Relaxed crystal structures

CsZr4Si4Te4 (Cmmm), relaxed in r2SCAN+rVV10:
{"group": "Cmmm", "cell": {"a": 5.215, "b": 25.636, "c": 5.215}, "sites": [["Cs", "2a", 0, 0, 0], ["Zr", "4i", 0, 0.1686, 0], ["Zr", "4j", 0, 0.3322, 0.5], ["Si", "8m", 0.25, 0.25, 0.2505], ["Te", "4i", 0, 0.3869, 0], ["Te", "4j", 0, 0.113, 0.5]]}

CsZr4Si4Te4 (Cmmm), relaxed in r2SCAN:
{"group": "Cmmm", "cell": {"a": 5.233, "b": 25.977, "c": 5.233}, "sites": [["Cs", "2a", 0, 0, 0], ["Zr", "4i", 0, 0.1696, 0], ["Zr", "4j", 0, 0.3311, 0.5], ["Si", "8m", 0.25, 0.25, 0.2505], ["Te", "4i", 0, 0.3852, 0], ["Te", "4j", 0, 0.1147, 0.5]]}

CsSi3P3 (C2/m), relaxed in r2SCAN+rVV10:
{"group": "C2/m", "cell": {"a": 24.953, "b": 3.571, "c": 7.702, "beta": 98.69}, "sites": [["Cs", "4i", 0.6897, 0, 0.7193], ["Si", "4i", 0.1313, 0, 0.1931], ["Si", "4i", 0.5288, 0, 0.8936], ["Si", "4i", 0.5256, 0, 0.3831], ["P", "4i", 0.6851, 0, 0.2219], ["P", "4i", 0.0852, 0, 0.9145], ["P", "4i", 0.0823, 0, 0.4203]]}

CsSi2P3 (P-4m2), relaxed in r2SCAN+rVV10:
{"group": "P-4m2", "cell": {"a": 7.23, "c": 10.895}, "sites": [["Cs", "4k", 0.2434, 0.5, 0.3633], ["Si", "4h", 0.2473, 0.2473, 0], ["Si", "2e", 0, 0, 0.2449], ["Si", "2g", 0, 0.5, 0.7635], ["P", "4j", 0.2602, 0, 0.8719], ["P", "4k", 0.2614, 0.5, 0.8769], ["P", "4j", 0.2564, 0, 0.362]]}

ThRu2Si2 (I4/mmm), relaxed in r2SCAN+rVV10:
{"group": "I4/mmm", "cell": {"a": 4.199, "c": 9.71}, "sites": [["Th", "2a", 0, 0, 0], ["Ru", "4d", 0, 0.5, 0.25], ["Si", "4e", 0, 0, 0.3669]]}

CsThRu4Si2P2 (P4/mmm), relaxed in r2SCAN+rVV10:
{"group": "P4/mmm", "cell": {"a": 4.144, "c": 11.664}, "sites": [["Th", "1a", 0, 0, 0], ["Cs", "1d", 0.5, 0.5, 0.5], ["Si", "2h", 0.5, 0.5, 0.1105], ["Ru", "4i", 0, 0.5, 0.208], ["P", "2g", 0, 0, 0.296]]}

Cs2ThRu4Si2P2 (I4/mmm), relaxed in r2SCAN+rVV10:
{"group": "I4/mmm", "cell": {"a": 4.151, "c": 33.266}, "sites": [["Th", "2a", 0, 0, 0], ["Cs", "4e", 0, 0, 0.3303], ["Si", "4e", 0, 0, 0.4612], ["Ru", "8g", 0, 0.5, 0.073], ["P", "4e", 0, 0, 0.1043]]}

K2ThRu4Si2P2 (I4/mmm), relaxed in r2SCAN+rVV10:
{"group": "I4/mmm", "cell": {"a": 4.14, "c": 29.911}, "sites": [["Th", "2a", 0, 0, 0], ["K", "4e", 0, 0, 0.3227], ["Si", "4e", 0, 0, 0.4567], ["Ru", "8g", 0, 0.5, 0.0814], ["P", "4e", 0, 0, 0.1166]]}

Cs3ThRu4Si2P2 (P4/nmm), relaxed in r2SCAN+rVV10:
{"group": "P4/nmm", "origin": 2, "cell": {"a": 5.87, "c": 23.728}, "sites": [["Th", "2c", 0.25, 0.25, 0], ["Si", "4f", 0.75, 0.25, 0.0544], ["Ru", "8j", 0, 0, 0.1023], ["P", "2c", 0.25, 0.25, 0.1464], ["P", "2c", 0.25, 0.25, 0.8537], ["Cs", "4f", 0.75, 0.25, 0.2366], ["Cs", "2c", 0.25, 0.25, 0.4295]]}

BaSrSi4 (Pnma), relaxed in r2SCAN+rVV10:
{"group": "Pnma", "cell": {"a": 8.695, "b": 6.608, "c": 11.308}, "sites": [["Sr", "4c", 0.0108, 0.25, 0.6991], ["Ba", "4c", 0.8389, 0.25, 0.095], ["Si", "4c", 0.4278, 0.25, 0.0839], ["Si", "4c", 0.2, 0.25, 0.962], ["Si", "8d", 0.2014, 0.069, 0.1441]]}

Cs3YRu4Si2P2 (P4/nmm), relaxed in r2SCAN+rVV10:
{"group": "P4/nmm", "origin": 2, "cell": {"a": 5.823, "c": 23.858}, "sites": [["Y", "2c", 0.25, 0.25, 0], ["Si", "4f", 0.75, 0.25, 0.0518], ["Ru", "8j", 0, 0, 0.1003], ["P", "2c", 0.25, 0.25, 0.1438], ["P", "2c", 0.25, 0.25, 0.8563], ["Cs", "4f", 0.75, 0.25, 0.2334], ["Cs", "2c", 0.25, 0.25, 0.428]]}

Cs3YRu4Si2P2 (Cmcm), relaxed in r2SCAN+rVV10:
{"group": "Cmcm", "cell": {"a": 5.822, "b": 94.608, "c": 5.821}, "sites": [["Cs", "4c", 0, 0.9711, 0.25], ["Cs", "4c", 0, 0.5289, 0.25], ["Cs", "4c", 0, 0.8531, 0.25], ["Cs", "4c", 0, 0.6469, 0.25], ["Cs", "4c", 0, 0.196, 0.25], ["Cs", "4c", 0, 0.2679, 0.25], ["Y", "4c", 0, 0.088, 0.25], ["Y", "4c", 0, 0.412, 0.25], ["Ru", "16h", 0.25, 0.0627, 0], ["Ru", "16h", 0.25, 0.1133, 0], ["Si", "4c", 0, 0.925, 0.25], ["Si", "4c", 0, 0.575, 0.25], ["Si", "4c", 0, 0.8989, 0.25], ["Si", "4c", 0, 0.6011, 0.25], ["P", "4c", 0, 0.0518, 0.25], ["P", "4c", 0, 0.4482, 0.25], ["P", "4c", 0, 0.1243, 0.25], ["P", "4c", 0, 0.3757, 0.25]]}

Cs3YRu4Si2P2 (P4/mmm), relaxed in r2SCAN+rVV10:
{"group": "P4/mmm", "cell": {"a": 4.128, "c": 21.459}, "sites": [["Y", "1a", 0, 0, 0], ["Si", "2h", 0.5, 0.5, 0.0575], ["Ru", "4i", 0, 0.5, 0.1114], ["P", "2g", 0, 0, 0.1592], ["Cs", "2h", 0.5, 0.5, 0.2604], ["Cs", "1b", 0, 0, 0.5]]}
